Relaxed surfaces of MoZr4Ge3 (I4/mcm)

Miller indices refer to the conventional cell with roughly a = 10.6 Å, c = 5.3 Å. A slab's termination, or an adsorbate's site, needn't be the most stable one. Unless it was free, the lattice is the bulk crystal's, which may come from another functional.

A (310) slab (48 Ge, 16 Mo and 64 Zr atoms), relaxed in r2SCAN:
128
Lattice="10.607 0 0 2.6518 16.6933 0 0 0 28.4873" pbc="T T F"
Ge 1.299 6.818 7.549
Ge 9.316 6.822 7.547
Zr 10.605 4.339 7.729
Zr 10.615 9.418 7.731
Ge 2.456 2.545 7.997
Ge 8.153 2.535 7.99
Ge 5.291 13.674 8.283
Ge 10.619 13.668 8.325
Zr 5.314 16.5 8.414
Zr 10.602 16.484 8.416
Zr 5.308 1.784 8.915
Zr 10.61 1.515 9.042
Zr 2.689 8.645 9.014
Zr 7.927 8.656 9.011
Zr 7.961 14.551 9.229
Zr 2.65 14.541 9.251
Zr 2.7 5.14 9.356
Zr 7.909 5.144 9.352
Mo 9.261 11.675 9.489
Mo 11.957 11.673 9.499
Mo 3.916 11.756 9.512
Mo 6.687 11.759 9.5
Zr 10.61 6.726 10.069
Ge 5.307 9.591 10.077
Zr 5.302 6.752 10.168
Ge 10.604 9.544 10.377
Ge 5.304 4.009 10.463
Ge 10.611 3.963 10.467
Ge 6.59 0.01 10.798
Zr 7.974 2.496 10.845
Ge 6.67 16.69 10.798
Zr 2.638 2.489 10.851
Ge 3.971 16.629 10.857
Ge 11.946 16.643 10.857
Zr 5.329 14.209 11.037
Zr 10.585 14.25 11.061
Ge 2.641 7.049 11.435
Ge 7.967 7.053 11.427
Ge 2.634 12.781 11.478
Ge 7.972 12.789 11.46
Zr 2.661 9.932 11.756
Zr 7.945 9.935 11.753
Zr 5.302 11.555 12.318
Zr 10.611 1.924 12.402
Zr 5.302 1.951 12.412
Zr 10.607 11.564 12.369
Mo 1.338 4.985 12.535
Mo 3.976 5 12.547
Mo 6.632 5.008 12.541
Mo 9.272 4.994 12.528
Zr 5.302 8.107 12.704
Zr 10.609 8.058 12.738
Zr 7.962 15.217 12.838
Zr 2.647 15.187 12.873
Zr 7.942 0.076 13.349
Zr 2.668 0.062 13.351
Ge 2.65 2.928 13.61
Ge 7.958 2.935 13.601
Ge 5.303 14.001 13.887
Ge 10.606 14.029 13.887
Zr 2.66 7.514 14.24
Zr 7.948 7.528 14.224
Ge 3.966 10.013 14.245
Ge 6.641 10.019 14.242
Ge 9.264 10.018 14.242
Ge 11.95 10.014 14.245
Zr 7.947 12.518 14.247
Zr 2.659 12.504 14.263
Ge 5.304 6.031 14.6
Ge 10.608 6.003 14.6
Ge 5.305 0.411 14.878
Ge 10.604 0.404 14.886
Zr 5.287 3.276 15.136
Zr 10.621 3.263 15.138
Zr 2.645 4.815 15.65
Zr 7.96 4.845 15.614
Zr 10.605 11.974 15.749
Zr 5.305 11.925 15.783
Mo 3.975 15.024 15.947
Mo 6.631 15.032 15.94
Mo 9.269 15.047 15.953
Mo 11.942 15.038 15.96
Zr 2.653 1.388 16.075
Zr 7.951 1.415 16.085
Zr 10.607 8.468 16.118
Zr 5.305 8.477 16.17
Zr 2.662 10.097 16.735
Zr 7.946 10.1 16.732
Ge 2.635 7.243 17.027
Ge 7.973 7.251 17.01
Ge 2.64 12.979 17.061
Ge 7.966 12.983 17.052
Zr 10.629 5.782 17.427
Zr 5.278 5.823 17.451
Zr 5.317 0.85 17.636
Zr 10.588 0.843 17.642
Ge 6.636 3.403 17.631
Ge 9.268 3.389 17.63
Ge 1.365 3.329 17.689
Ge 3.938 3.342 17.69
Ge 5.303 16.023 18.024
Ge 10.603 16.069 18.02
Ge 10.61 10.487 18.111
Zr 5.305 13.28 18.319
Ge 5.3 10.441 18.41
Zr 10.604 13.305 18.418
Mo 3.92 8.273 18.987
Mo 6.691 8.276 18.975
Mo 1.346 8.357 18.998
Mo 9.257 8.359 18.989
Zr 2.698 14.888 19.135
Zr 7.907 14.892 19.131
Zr 7.957 5.491 19.236
Zr 2.646 5.481 19.258
Zr 7.952 1.824 19.445
Zr 2.68 11.376 19.476
Zr 7.918 11.387 19.473
Zr 2.648 1.555 19.572
Zr 5.293 3.532 20.073
Zr 10.612 3.548 20.072
Ge 5.316 6.358 20.205
Ge 10.595 6.364 20.162
Ge 5.499 0.794 20.49
Ge 10.41 0.804 20.497
Zr 10.599 10.614 20.756
Zr 10.609 15.693 20.758
Ge 9.308 13.214 20.938
Ge 11.898 13.21 20.94

A (110) slab (24 Ge, 8 Mo and 32 Zr atoms), relaxed in r2SCAN:
64
Lattice="5.3035 0 0 0 14.931 0 0 0 29.931" pbc="T T F"
Ge 2.652 8.952 7.586
Ge 2.652 13.445 7.586
Mo 1.252 11.198 7.893
Mo 4.051 11.198 7.893
Zr 0 8.607 8.82
Zr 0 13.789 8.82
Zr 2.652 0.931 8.941
Zr 2.652 6.535 8.941
Ge 2.652 3.733 9.613
Ge 0 11.198 10.111
Zr 0 2.195 10.187
Zr 0 5.271 10.187
Zr 2.652 9.738 10.285
Zr 2.652 12.658 10.285
Ge 1.307 7.487 11.184
Ge 3.996 7.487 11.184
Ge 1.307 14.909 11.184
Ge 3.996 14.909 11.184
Zr 2.652 2.238 12.181
Zr 2.652 5.228 12.181
Zr 0 9.681 12.388
Zr 0 12.716 12.388
Ge 0 3.733 12.581
Ge 2.652 11.198 12.753
Zr 0 1.041 13.446
Zr 0 6.424 13.446
Zr 2.652 8.509 13.472
Zr 2.652 13.888 13.472
Ge 2.652 1.415 14.892
Mo 1.329 3.733 14.888
Mo 3.974 3.733 14.888
Ge 2.652 6.05 14.892
Ge 0 8.881 15.039
Mo 1.323 11.198 15.042
Mo 3.981 11.198 15.042
Ge 0 13.516 15.039
Zr 0 1.043 16.459
Zr 0 6.422 16.459
Zr 2.652 8.507 16.485
Zr 2.652 13.89 16.485
Ge 0 3.733 17.178
Ge 2.652 11.198 17.35
Zr 2.652 2.215 17.543
Zr 2.652 5.25 17.543
Zr 0 9.703 17.75
Zr 0 12.693 17.75
Ge 1.345 0.021 18.747
Ge 3.959 0.021 18.747
Ge 1.345 7.444 18.747
Ge 3.959 7.444 18.747
Zr 0 2.273 19.646
Zr 0 5.193 19.646
Zr 2.652 9.66 19.744
Zr 2.652 12.736 19.744
Ge 2.652 3.733 19.82
Ge 0 11.198 20.318
Zr 0 8.396 20.99
Zr 0 14 20.99
Zr 2.652 1.141 21.111
Zr 2.652 6.324 21.111
Mo 1.399 3.733 22.038
Mo 3.904 3.733 22.038
Ge 0 1.486 22.345
Ge 0 5.979 22.345
